Relaxed crystal structures

Ba8W3Re2O24 (R-3m), relaxed in r2SCAN:
{"group": "R-3m", "cell": {"a": 5.742, "c": 57.181}, "sites": [["Ba", "6c", 0, 0, 0.1493], ["Ba", "6c", 0, 0, 0.2288], ["Ba", "6c", 0, 0, 0.3151], ["Ba", "6c", 0, 0, 0.385], ["W", "3a", 0, 0, 0], ["W", "6c", 0, 0, 0.0826], ["Re", "6c", 0, 0, 0.4608], ["O", "18h", 0.1544, 0.8456, 0.4778], ["O", "18h", 0.1588, 0.8412, 0.9314], ["O", "18h", 0.1594, 0.8406, 0.019], ["O", "18h", 0.1632, 0.8368, 0.5589]]}

Ba2WRe2O12 (P-1), relaxed in r2SCAN:
{"group": "P-1", "cell": {"a": 11.104, "b": 5.624, "c": 12.633, "alpha": 90.35, "beta": 124.78, "gamma": 75.3}, "sites": [["Ba", "2i", 0.3485, 0.5704, 0.2907], ["Ba", "2i", 0.0013, 0.2547, 0.6285], ["W", "2i", 0.6788, 0.9123, 0.4714], ["Re", "2i", -0.0004, 0.2372, 0.125], ["Re", "2i", 0.3231, 0.6026, 0.7831], ["O", "2i", 0.0818, 0.958, 0.2343], ["O", "2i", 0.9165, 0.477, 0.1706], ["O", "2i", 0.1404, 0.3113, 0.1242], ["O", "2i", 0.8602, 0.2015, 0.9698], ["O", "2i", 0.7605, 0.6513, 0.5971], ["O", "2i", 0.5932, 0.1941, 0.5022], ["O", "2i", 0.8334, 0.9513, 0.4692], ["O", "2i", 0.5354, 0.8421, 0.3241], ["O", "2i", 0.406, 0.3579, 0.9053], ["O", "2i", 0.2402, 0.8691, 0.8162], ["O", "2i", 0.4595, 0.6562, 0.7677], ["O", "2i", 0.1755, 0.5375, 0.6355]]}

Ba2WMoO8 (I-4), relaxed in r2SCAN:
{"group": "I-4", "cell": {"a": 5.63, "c": 12.726}, "sites": [["Ba", "2b", 0, 0, 0.5], ["Ba", "2d", 0, 0.5, 0.75], ["W", "2a", 0, 0, 0], ["Mo", "2c", 0, 0.5, 0.25], ["O", "8g", 0.2323, 0.8768, 0.0782], ["O", "8g", 0.7697, 0.6232, 0.1722]]}

Ba2WRe2O12 (P-1), relaxed in r2SCAN:
{"group": "P-1", "cell": {"a": 17.134, "b": 5.719, "c": 13.728, "alpha": 90.23, "beta": 113.12, "gamma": 90.38}, "sites": [["Ba", "2i", 0.139, 0.7472, 0.2519], ["Ba", "2i", 0.4603, 0.7522, 0.5924], ["Ba", "2i", 0.1199, 0.2572, 0.7501], ["Ba", "2i", 0.7971, 0.2502, 0.422], ["W", "2i", 0.2964, 0.2501, 0.425], ["W", "2i", 0.9564, 0.7516, 0.5854], ["Re", "2i", 0.9617, 0.2366, 0.0857], ["Re", "2i", 0.6194, 0.2543, 0.7425], ["Re", "2i", 0.284, 0.7619, 0.9048], ["Re", "2i", 0.634, 0.745, 0.2521], ["O", "2i", 0.3089, 0.0268, 0.5211], ["O", "2i", 0.2274, 0.4801, 0.4313], ["O", "2i", 0.3992, 0.3721, 0.4495], ["O", "2i", 0.2498, 0.1137, 0.3004], ["O", "2i", 0.9679, 0.524, 0.6784], ["O", "2i", 0.8915, 0.9836, 0.5973], ["O", "2i", 0.0593, 0.8706, 0.6115], ["O", "2i", 0.9089, 0.6302, 0.4551], ["O", "2i", 0.9816, 0.0043, 0.1746], ["O", "2i", 0.8931, 0.4325, 0.1047], ["O", "2i", 0.0558, 0.3807, 0.1079], ["O", "2i", 0.9185, 0.1322, 0.9574], ["O", "2i", 0.6312, 0.0454, 0.8345], ["O", "2i", 0.5532, 0.4722, 0.7518], ["O", "2i", 0.7167, 0.3754, 0.7583], ["O", "2i", 0.5703, 0.1238, 0.6161], ["O", "2i", 0.3008, 0.5764, 0.0078], ["O", "2i", 0.2172, 0.9874, 0.9087], ["O", "2i", 0.3777, 0.877, 0.911], ["O", "2i", 0.233, 0.6115, 0.7819], ["O", "2i", 0.6456, 0.5114, 0.3394], ["O", "2i", 0.5631, 0.944, 0.2641], ["O", "2i", 0.7347, 0.8745, 0.2841], ["O", "2i", 0.5968, 0.6346, 0.1276]]}

Ba2WRe2O12 (P-1), relaxed in r2SCAN:
{"group": "P-1", "cell": {"a": 17.409, "b": 5.756, "c": 7.337, "alpha": 67.84, "beta": 112.83, "gamma": 90.12}, "sites": [["Ba", "2i", 0.5496, 0.6093, 0.2693], ["Ba", "2i", 0.8593, 0.6306, 0.2265], ["W", "2i", 0.3816, 0.1172, 0.2474], ["Re", "2i", 0.0417, 0.1317, 0.2606], ["Re", "2i", 0.7055, 0.118, 0.2432], ["O", "2i", 0.4439, 0.8049, 0.3926], ["O", "2i", 0.3662, 0.2206, 0.4303], ["O", "2i", 0.4347, 0.3313, 0.1062], ["O", "2i", 0.2821, 0.1067, 0.055], ["O", "2i", 0.1091, 0.8472, 0.4384], ["O", "2i", 0.0273, 0.3001, 0.4025], ["O", "2i", 0.0807, 0.3124, 0.0786], ["O", "2i", 0.9451, 0.064, 0.1241], ["O", "2i", 0.7739, 0.8293, 0.4022], ["O", "2i", 0.6962, 0.2647, 0.4012], ["O", "2i", 0.75, 0.319, 0.0839], ["O", "2i", 0.6048, 0.0781, 0.0908]]}

Ba2WRe2O12 (P21), relaxed in r2SCAN:
{"group": "P2_1", "cell": {"a": 7.681, "b": 8.107, "c": 11.828, "beta": 93.28}, "sites": [["Ba", "2a", 0.9206, 0.69, 0.2759], ["Ba", "2a", 0.6137, 0.2187, 0.2664], ["W", "2a", 0.0768, 0.1934, 0.3575], ["Re", "2a", 0.4671, 0.7178, 0.364], ["Re", "2a", 0.7454, -0.0367, -0.0237], ["O", "2a", 0.9368, 0.3643, 0.3201], ["O", "2a", 0.1239, 0.1911, 0.506], ["O", "2a", 0.2748, 0.2007, 0.2875], ["O", "2a", 0.9501, 0.018, 0.3134], ["O", "2a", 0.587, 0.5451, 0.3313], ["O", "2a", 0.4288, 0.7234, 0.5058], ["O", "2a", 0.27, 0.714, 0.2871], ["O", "2a", 0.5851, 0.8874, 0.3233], ["O", "2a", 0.7019, 0.1341, 0.0578], ["O", "2a", 0.7931, 0.7987, 0.066], ["O", "2a", 0.9203, 0.0062, 0.8963], ["O", "2a", 0.562, 0.9194, 0.8904]]}
